Relaxed structures: Ag(111) on La-ended La2SiO5(010) (X1 oxyorthosilicate structure)

The metal film is strained to fit the substrate, and the learned potential PET-MAD placed it. DFT then relaxed the substrate's upper half and the film's two nearest planes, with the rest of the film rigid.

The strained film alone (68 Ag atoms), relaxed in r2SCAN+rVV10:
68
Lattice="-4.0787 8.806 0 -9.9839 -8.806 0 0 0 35.0663" pbc="T T F"
Ag -8.873 -6.672 22.457
Ag -10.643 -4.591 22.454
Ag -7.585 -4.08 22.46
Ag -4.512 -3.553 22.453
Ag -12.433 -2.522 22.455
Ag -9.365 -2.002 22.452
Ag -6.303 -1.488 22.455
Ag -3.224 -0.965 22.456
Ag -11.151 0.071 22.453
Ag -8.084 0.587 22.454
Ag -5.016 1.103 22.456
Ag -1.939 1.623 22.453
Ag -9.869 2.66 22.457
Ag -6.804 3.178 22.463
Ag -3.732 3.69 22.457
Ag -5.519 5.765 22.454
Ag -4.239 8.35 22.452
Ag -10.297 -7.472 24.78
Ag -9.016 -4.883 24.779
Ag -5.944 -4.359 24.777
Ag -10.799 -2.806 24.775
Ag -7.733 -2.29 24.778
Ag -4.663 -1.769 24.776
Ag -1.596 -1.251 24.778
Ag -12.583 -0.731 24.775
Ag -9.518 -0.216 24.776
Ag -6.45 0.301 24.776
Ag -3.383 0.821 24.777
Ag -11.299 1.859 24.781
Ag -8.236 2.373 24.779
Ag -5.168 2.893 24.778
Ag -2.095 3.413 24.776
Ag -6.956 4.962 24.774
Ag -3.885 5.484 24.776
Ag -10.454 -5.654 27.087
Ag -7.385 -5.136 27.087
Ag -12.241 -3.582 27.087
Ag -9.172 -3.064 27.087
Ag -6.103 -2.546 27.087
Ag -3.034 -2.028 27.087
Ag -10.959 -0.992 27.087
Ag -7.89 -0.474 27.087
Ag -4.821 0.044 27.087
Ag -1.752 0.562 27.087
Ag -12.746 1.08 27.087
Ag -9.677 1.598 27.087
Ag -6.608 2.116 27.087
Ag -3.539 2.634 27.087
Ag -8.395 4.188 27.087
Ag -5.326 4.706 27.087
Ag -4.044 7.296 27.087
Ag -8.836 -6.172 29.44
Ag -10.623 -4.1 29.44
Ag -7.554 -3.582 29.44
Ag -4.485 -3.064 29.44
Ag -12.41 -2.028 29.44
Ag -9.341 -1.51 29.44
Ag -6.272 -0.992 29.44
Ag -3.203 -0.474 29.44
Ag -0.134 0.044 29.44
Ag -11.127 0.562 29.44
Ag -8.059 1.08 29.44
Ag -4.99 1.598 29.44
Ag -1.921 2.116 29.44
Ag -9.845 3.152 29.44
Ag -6.777 3.67 29.44
Ag -3.708 4.188 29.44
Ag -5.494 6.26 29.44

The substrate's slab alone (32 La, 80 O and 16 Si atoms), relaxed in r2SCAN+rVV10:
128
Lattice="-4.0787 8.806 0 -9.9839 -8.806 0 0 0 35.0663" pbc="T T F"
O -11.446 0.568 5.5
O -4.415 0.568 5.5
O -13.325 -1.573 5.8
O -6.294 -1.573 5.8
O -9.038 -1.347 6.141
O -2.007 -1.347 6.141
Si -12.601 -0.184 6.276
Si -5.57 -0.184 6.276
O -7.882 -3.72 6.354
O -4.929 5.086 6.354
La -10.292 -4.322 6.644
Si -7.695 -2.1 6.583
La -7.34 4.484 6.644
Si -4.742 6.706 6.583
O -9.726 -8.003 6.786
O -6.774 0.803 6.786
La -9.475 0.858 6.802
La -2.443 0.858 6.802
O -9.085 3.192 6.811
O -2.054 3.192 6.811
O -11.696 -0.582 7.728
O -4.664 -0.582 7.728
O -7.412 -1.964 8.183
O -4.46 6.842 8.183
La -6.79 -4.425 8.369
O -11.627 -3.222 8.367
O -4.596 -3.222 8.367
La -3.837 4.381 8.369
O -9.228 -5.228 8.479
O -6.275 3.578 8.479
Si -11.583 -1.703 8.93
Si -4.551 -1.703 8.93
O -10.855 1.915 8.947
O -3.824 1.915 8.947
La -9.043 -7.524 8.968
La -6.09 1.282 8.968
O -8.483 0.983 9.232
O -1.452 0.983 9.232
O -10.235 -1.723 9.864
O -3.204 -1.723 9.864
O -12.676 -1.216 10.015
O -5.644 -1.216 10.015
Si -9.661 1.766 10.079
Si -2.63 1.766 10.079
O -9.311 3.325 10.448
O -2.279 3.325 10.448
La -10.127 -4.197 10.467
O -7.836 -3.524 10.501
La -7.174 4.609 10.467
O -4.884 5.282 10.501
La -8.013 -1.155 10.564
La -5.06 7.651 10.564
O -9.37 -7.949 11.379
O -10.022 0.889 11.376
O -6.418 0.857 11.379
O -2.99 0.889 11.376
La -11.533 -0.974 12.122
La -4.502 -0.974 12.122
O -8.905 -5.452 12.267
La -6.604 -4.287 12.341
O -11.37 -3.4 12.32
O -4.338 -3.4 12.32
O -5.953 3.354 12.267
La -3.652 4.519 12.341
Si -9.089 -7.032 12.667
Si -6.136 1.774 12.667
O -6.701 -1.822 12.776
O -3.748 6.984 12.776
O -9.184 -1.234 12.915
O -2.152 -1.234 12.915
O -11.915 1.179 13.518
O -4.884 1.179 13.518
O -10.309 -7.014 13.766
Si -7.954 -1.801 13.836
O -7.357 1.792 13.766
Si -5.001 7.005 13.837
O -9.725 3.321 14.171
O -2.693 3.321 14.171
La -10.446 -4.507 14.269
O -8.139 -3.371 14.259
La -9.559 0.957 14.342
La -2.528 0.957 14.342
La -7.493 4.299 14.269
O -5.186 5.434 14.259
O -11.181 -0.894 15.052
O -4.149 -0.894 15.052
O -7.792 -0.828 15.123
O -4.84 7.978 15.123
La -8.987 -7.831 15.729
La -6.035 0.975 15.729
O -11.89 -3.336 15.907
O -4.858 -3.336 15.907
O -9.192 -5.487 16.047
O -6.239 3.319 16.047
La -6.935 -4.662 16.075
La -3.983 4.144 16.075
Si -11.5 -1.816 16.335
Si -4.468 -1.816 16.335
O -10.793 1.676 16.451
O -3.762 1.676 16.451
O -8.249 1.266 16.902
O -1.218 1.266 16.902
O -12.685 -1.014 17.196
O -5.654 -1.014 17.196
O -10.321 -2.007 17.458
O -3.29 -2.007 17.458
Si -9.66 1.666 17.665
Si -2.628 1.666 17.665
O -7.856 -3.444 17.801
La -8.113 -1.144 17.831
O -4.903 5.362 17.801
La -5.161 7.662 17.831
O -9.619 3.22 18.179
O -2.588 3.22 18.179
La -10.138 -4.536 18.257
La -7.186 4.27 18.257
O -9.922 0.523 18.777
O -2.891 0.523 18.777
La -11.718 -1.117 19.444
La -4.686 -1.117 19.444
O -11.522 -3.249 19.737
O -4.49 -3.249 19.737
O -6.896 -1.625 19.732
O -3.943 7.181 19.732
O -8.719 -5.204 19.756
La -6.811 -4.07 19.772
O -5.766 3.602 19.756
La -3.859 4.736 19.772

The strained film alone (68 Ag atoms), relaxed in r2SCAN+rVV10:
68
Lattice="-4.0787 8.806 0 -9.9839 -8.806 0 0 0 35.0663" pbc="T T F"
Ag -8.282 -6.421 22.079
Ag -10.069 -4.349 22.079
Ag -7 -3.831 22.079
Ag -3.931 -3.313 22.079
Ag -11.856 -2.277 22.079
Ag -8.787 -1.759 22.079
Ag -5.718 -1.241 22.079
Ag -2.649 -0.723 22.079
Ag -13.643 -0.205 22.079
Ag -10.574 0.313 22.079
Ag -7.505 0.831 22.079
Ag -4.436 1.349 22.079
Ag -1.367 1.867 22.079
Ag -9.292 2.903 22.079
Ag -6.223 3.421 22.079
Ag -3.154 3.939 22.079
Ag -4.941 6.011 22.079
Ag -9.706 -7.26 24.399
Ag -11.493 -5.188 24.399
Ag -8.424 -4.67 24.399
Ag -5.355 -4.152 24.399
Ag -10.21 -2.598 24.399
Ag -7.142 -2.08 24.399
Ag -4.073 -1.562 24.399
Ag -11.997 -0.525 24.399
Ag -8.928 -0.008 24.399
Ag -5.86 0.51 24.399
Ag -2.791 1.028 24.399
Ag -10.715 2.064 24.399
Ag -7.646 2.583 24.399
Ag -4.577 3.1 24.399
Ag -6.364 5.173 24.399
Ag -3.295 5.691 24.399
Ag -5.082 7.763 24.399
Ag -9.858 -5.482 26.701
Ag -6.789 -4.964 26.701
Ag -11.645 -3.41 26.701
Ag -8.576 -2.892 26.701
Ag -5.507 -2.374 26.701
Ag -2.438 -1.856 26.701
Ag -13.432 -1.338 26.701
Ag -10.363 -0.82 26.701
Ag -7.294 -0.302 26.701
Ag -4.225 0.216 26.701
Ag -1.156 0.734 26.701
Ag -12.15 1.253 26.701
Ag -9.081 1.771 26.701
Ag -6.012 2.288 26.701
Ag -2.943 2.807 26.701
Ag -7.799 4.361 26.701
Ag -4.73 4.878 26.701
Ag -8.239 -5.999 29.054
Ag -10.026 -3.927 29.054
Ag -6.957 -3.409 29.054
Ag -3.888 -2.891 29.054
Ag -11.813 -1.855 29.054
Ag -8.744 -1.337 29.054
Ag -5.675 -0.819 29.054
Ag -2.606 -0.301 29.054
Ag -13.6 0.217 29.054
Ag -10.531 0.735 29.054
Ag -7.462 1.253 29.054
Ag -4.393 1.771 29.054
Ag -1.324 2.289 29.054
Ag -9.249 3.325 29.054
Ag -6.18 3.843 29.054
Ag -3.111 4.361 29.054
Ag -4.898 6.433 29.054
